Relaxed structures from a DFT study of gaseous GaH(OH); name: hydrido(hydroxo)gallium

They can include metastable forms and fragments. An ion may have rearranged or come apart. Learned potentials proposed many of the starting structures.

The neutral form of GaH(OH) (1 Ga, 2 H and 1 O atoms, doublet), relaxed in ωB97X-D3(BJ):
4
pbc="F F F"
Ga -0.361 -0.739 0.238
H 0.866 -1.749 0.352
O 0.106 0.927 -0.257
H -0.611 1.561 -0.333

The cation of GaH(OH) (1 Ga, 2 H and 1 O atoms, charge +1, singlet), relaxed in ωB97X-D3(BJ):
4
pbc="F F F"
Ga 0.247 -0.567 0.137
H 0.659 -1.975 0.475
O -0.023 1.057 -0.255
H -0.882 1.484 -0.357

The anion of GaH(OH) (1 Ga, 2 H and 1 O atoms, charge -1, singlet), relaxed in ωB97X-D3(BJ):
4
pbc="F F F"
Ga 1.133 0.397 0.028
H -0.117 1.363 -0.747
O -0.073 -1.006 0.518
H -0.943 -0.754 0.201
